Relaxed structures: P-3m1 AgScSe2(0001) on P42/mnm TiO2(110)

6 cells of AgScSe2(0001) on 4 of TiO2(110), with [01-10] along [1-10]; the film is strained by +1.5% and −3.6% in the plane and +1.1% along its normal. The learned potential PET-MAD placed the film on the substrate, for up to three pairs of terminations. DFT then relaxed up to 6 Å on each side of the interface, with the rest of the substrate held and the rest of the film rigid, and the same atoms of each slab alone.

The interface (24 Ag, 96 O, 24 Sc, 48 Se and 48 Ti atoms), relaxed in r2SCAN+rVV10:
240
Lattice="0 6.4877 0 -11.8296 0 0 0 0 60.48" pbc="T T F"
O -11.819 6.484 6.951
O -8.862 6.484 6.951
O -5.905 6.484 6.951
O -2.947 6.484 6.951
Ti -10.333 0.003 8.013
Ti -7.375 0.003 8.013
Ti -4.418 0.003 8.013
Ti -1.461 0.003 8.013
O -10.346 2.026 8.079
O -7.389 2.026 8.079
O -4.431 2.026 8.079
O -1.474 2.026 8.079
O -10.345 4.46 8.085
O -7.387 4.46 8.085
O -4.43 4.46 8.085
O -1.473 4.46 8.085
Ti -11.826 3.245 8.407
Ti -8.869 3.245 8.407
Ti -5.911 3.245 8.407
Ti -2.954 3.245 8.407
O -8.872 0.003 9.49
O -5.915 0.003 9.49
O -2.957 0.003 9.49
O 0 0.003 9.49
O -8.872 3.242 10.204
O -5.915 3.242 10.204
O -2.957 3.242 10.204
O 0 3.242 10.204
Ti -11.818 6.487 11.342
Ti -8.861 6.487 11.342
Ti -5.903 6.487 11.342
Ti -2.946 6.487 11.342
O -10.351 1.298 11.451
O -7.394 1.298 11.451
O -4.436 1.298 11.451
O -1.479 1.298 11.451
O -10.352 5.187 11.45
O -7.394 5.187 11.45
O -4.437 5.187 11.45
O -1.48 5.187 11.45
Ti -10.351 3.243 11.562
Ti -7.394 3.243 11.562
Ti -4.437 3.243 11.562
Ti -1.479 3.243 11.562
O -8.872 3.244 12.738
O -5.915 3.244 12.738
O -2.957 3.244 12.738
O 0 3.244 12.738
O -8.872 0 13.442
O -5.915 0 13.442
O -2.957 0 13.442
O 0 0 13.442
Ti -10.351 0 14.712
Ti -7.394 0 14.712
Ti -4.436 0 14.712
Ti -1.479 0 14.712
O -10.351 1.974 14.712
O -7.394 1.974 14.712
O -4.436 1.974 14.712
O -1.479 1.974 14.712
Ti -8.872 3.244 14.712
Ti -5.915 3.244 14.712
Ti -2.957 3.244 14.712
Ti 0 3.244 14.712
O -10.351 4.514 14.712
O -7.394 4.514 14.712
O -4.436 4.514 14.712
O -1.479 4.514 14.712
O -8.872 0 15.982
O -5.915 0 15.982
O -2.957 0 15.982
O 0 0 15.982
O -8.872 3.244 16.686
O -5.915 3.244 16.686
O -2.957 3.244 16.686
O 0 3.244 16.686
Ti -8.872 0 17.956
Ti -5.915 0 17.956
Ti -2.957 0 17.956
Ti 0 0 17.956
O -10.351 1.27 17.956
O -7.394 1.27 17.956
O -4.436 1.27 17.956
O -1.479 1.27 17.956
Ti -10.351 3.244 17.956
Ti -7.394 3.244 17.956
Ti -4.436 3.244 17.956
Ti -1.479 3.244 17.956
O -10.351 5.218 17.956
O -7.394 5.218 17.956
O -4.436 5.218 17.956
O -1.479 5.218 17.956
O -8.872 3.244 19.226
O -5.915 3.244 19.226
O -2.957 3.244 19.226
O 0 3.244 19.226
O -8.872 0 19.93
O -5.915 0 19.93
O -2.957 0 19.93
O 0 0 19.93
Ti -10.351 6.482 21.124
Ti -7.394 6.48 21.124
Ti -4.436 6.479 21.125
Ti -1.479 6.48 21.124
O -10.351 1.954 21.212
O -7.391 1.954 21.21
O -4.436 1.954 21.211
O -1.481 1.954 21.21
O -10.351 4.537 21.208
O -7.392 4.537 21.205
O -4.436 4.537 21.205
O -1.481 4.537 21.205
Ti -8.873 3.241 21.276
Ti -5.917 3.239 21.258
Ti -2.956 3.24 21.26
Ti 0 3.241 21.277
O -8.871 0.001 22.494
O -5.915 -0.001 22.494
O -0.001 0.001 22.495
O -2.957 6.487 22.494
O -8.871 3.254 23.17
O -5.918 3.257 23.169
O -2.955 3.257 23.169
O -0.002 3.254 23.17
Ti -8.873 0.01 24.292
Ti -5.916 0.008 24.292
Ti -2.957 0.008 24.292
Ti 0 0.01 24.293
O -10.351 1.236 24.602
O -7.393 1.235 24.604
O -4.436 1.233 24.595
O -1.48 1.235 24.604
Ti -4.439 3.248 24.557
Ti -10.349 3.251 24.571
Ti -7.371 3.25 24.59
Ti -1.501 3.251 24.59
O -10.351 5.279 24.612
O -7.394 5.277 24.618
O -4.436 5.277 24.614
O -1.479 5.277 24.618
O -8.873 3.263 25.693
O -5.901 3.251 25.699
O -2.973 3.255 25.701
O 0.001 3.263 25.69
Ag -4.367 3.555 27.679
Ag -8.32 3.624 27.79
Ag -0.437 3.627 27.803
Se -8.323 1.375 29.208
Se -4.376 1.372 29.187
Se -0.431 1.376 29.213
Se -10.292 4.718 29.216
Se -6.338 4.705 29.16
Se -2.413 4.709 29.172
Sc -10.291 0.409 30.72
Sc -6.347 0.398 30.693
Sc -2.407 0.4 30.699
Sc -8.311 3.587 30.746
Sc -4.378 3.581 30.714
Sc -0.44 3.587 30.752
Se -10.29 2.572 32.324
Se -6.34 2.564 32.307
Se -2.415 2.566 32.311
Se -8.312 5.805 32.284
Se -4.379 5.797 32.266
Se -0.44 5.806 32.288
Ag -10.292 0.404 34.039
Ag -6.349 0.404 34.039
Ag -2.406 0.404 34.039
Ag -8.32 3.648 34.039
Ag -4.377 3.648 34.039
Ag -0.434 3.648 34.039
Se -8.32 1.467 35.815
Se -4.377 1.467 35.815
Se -0.434 1.467 35.815
Se -10.292 4.711 35.815
Se -6.349 4.711 35.815
Se -2.406 4.711 35.815
Sc -10.292 0.403 37.368
Sc -6.349 0.403 37.368
Sc -2.405 0.403 37.368
Sc -8.32 3.647 37.368
Sc -4.377 3.647 37.368
Sc -0.434 3.647 37.368
Se -10.292 2.583 38.921
Se -6.349 2.583 38.921
Se -2.406 2.583 38.921
Se -8.32 5.827 38.921
Se -4.377 5.827 38.921
Se -0.434 5.827 38.921
Ag -10.292 0.404 40.699
Ag -6.349 0.404 40.699
Ag -2.406 0.404 40.699
Ag -8.32 3.648 40.699
Ag -4.377 3.648 40.699
Ag -0.434 3.648 40.699
Se -8.32 1.467 42.475
Se -4.377 1.467 42.475
Se -0.434 1.467 42.475
Se -10.292 4.711 42.475
Se -6.349 4.711 42.475
Se -2.406 4.711 42.475
Sc -10.292 0.403 44.028
Sc -6.349 0.403 44.028
Sc -2.405 0.403 44.028
Sc -8.32 3.647 44.028
Sc -4.377 3.647 44.028
Sc -0.434 3.647 44.028
Se -10.292 2.583 45.581
Se -6.349 2.583 45.581
Se -2.406 2.583 45.581
Se -8.32 5.827 45.581
Se -4.377 5.827 45.581
Se -0.434 5.827 45.581
Ag -10.292 0.404 47.359
Ag -6.349 0.404 47.359
Ag -2.406 0.404 47.359
Ag -8.32 3.648 47.359
Ag -4.377 3.648 47.359
Ag -0.434 3.648 47.359
Se -8.318 1.487 49.107
Se -4.375 1.487 49.107
Se -0.432 1.487 49.107
Se -10.289 4.731 49.169
Se -6.346 4.731 49.169
Se -2.403 4.731 49.169
Sc -10.291 0.482 50.635
Sc -6.347 0.482 50.635
Sc -2.404 0.482 50.635
Sc -8.319 3.638 50.709
Sc -4.375 3.638 50.709
Sc -0.432 3.638 50.709
Se -10.29 2.677 52.228
Se -6.347 2.677 52.228
Se -2.404 2.677 52.228
Se -8.317 5.814 52.243
Se -4.374 5.814 52.243
Se -0.431 5.814 52.243
Ag -10.288 0.437 53.576
Ag -6.345 0.437 53.576
Ag -2.402 0.437 53.576

The strained slab of P-3m1 AgScSe2(0001) alone (24 Ag, 24 Sc and 48 Se atoms), relaxed in r2SCAN+rVV10:
96
Lattice="0 6.4877 0 -11.8296 0 0 0 0 40.32" pbc="T T F"
Ag -8.32 3.632 7.274
Ag -4.378 3.631 7.274
Ag -0.435 3.632 7.274
Se -8.321 1.405 8.634
Se -4.378 1.405 8.634
Se -0.435 1.405 8.634
Se -10.293 4.745 8.616
Se -6.349 4.745 8.617
Se -2.407 4.745 8.616
Sc -10.293 0.435 10.143
Sc -6.35 0.435 10.144
Sc -2.407 0.435 10.144
Sc -8.322 3.604 10.226
Sc -4.379 3.604 10.226
Sc -0.435 3.604 10.226
Se -8.322 5.835 11.701
Se -4.378 5.835 11.701
Se -0.435 5.835 11.701
Se -10.293 2.589 11.757
Se -6.35 2.59 11.757
Se -2.407 2.589 11.757
Ag -10.295 0.426 13.5
Ag -6.352 0.426 13.5
Ag -2.409 0.426 13.5
Ag -8.324 3.67 13.5
Ag -4.38 3.67 13.5
Ag -0.437 3.67 13.5
Se -8.324 1.489 15.277
Se -4.38 1.489 15.277
Se -0.437 1.489 15.277
Se -10.295 4.733 15.277
Se -6.352 4.733 15.277
Se -2.409 4.733 15.277
Sc -10.295 0.425 16.83
Sc -6.352 0.425 16.83
Sc -2.409 0.425 16.83
Sc -8.324 3.669 16.83
Sc -4.38 3.669 16.83
Sc -0.437 3.669 16.83
Se -10.295 2.605 18.383
Se -6.352 2.605 18.383
Se -2.409 2.605 18.383
Se -8.324 5.849 18.383
Se -4.38 5.849 18.383
Se -0.437 5.849 18.383
Ag -10.295 0.426 20.16
Ag -6.352 0.426 20.16
Ag -2.409 0.426 20.16
Ag -8.324 3.67 20.16
Ag -4.38 3.67 20.16
Ag -0.437 3.67 20.16
Se -8.324 1.489 21.937
Se -4.38 1.489 21.937
Se -0.437 1.489 21.937
Se -10.295 4.733 21.937
Se -6.352 4.733 21.937
Se -2.409 4.733 21.937
Sc -10.295 0.425 23.49
Sc -6.352 0.425 23.49
Sc -2.409 0.425 23.49
Sc -8.324 3.669 23.49
Sc -4.38 3.669 23.49
Sc -0.437 3.669 23.49
Se -10.295 2.605 25.043
Se -6.352 2.605 25.043
Se -2.409 2.605 25.043
Se -8.324 5.849 25.043
Se -4.38 5.849 25.043
Se -0.437 5.849 25.043
Ag -10.295 0.426 26.82
Ag -6.352 0.426 26.82
Ag -2.409 0.426 26.82
Ag -8.324 3.67 26.82
Ag -4.38 3.67 26.82
Ag -0.437 3.67 26.82
Se -8.321 1.509 28.569
Se -4.378 1.509 28.569
Se -0.435 1.509 28.569
Se -10.293 4.753 28.631
Se -6.349 4.753 28.631
Se -2.406 4.753 28.631
Sc -10.294 0.504 30.097
Sc -6.351 0.504 30.097
Sc -2.408 0.504 30.097
Sc -8.322 3.66 30.171
Sc -4.379 3.66 30.171
Sc -0.435 3.66 30.171
Se -10.293 2.699 31.69
Se -6.35 2.699 31.69
Se -2.407 2.699 31.69
Se -8.32 5.835 31.705
Se -4.377 5.835 31.705
Se -0.434 5.835 31.705
Ag -10.291 0.459 33.038
Ag -6.348 0.459 33.038
Ag -2.405 0.459 33.038
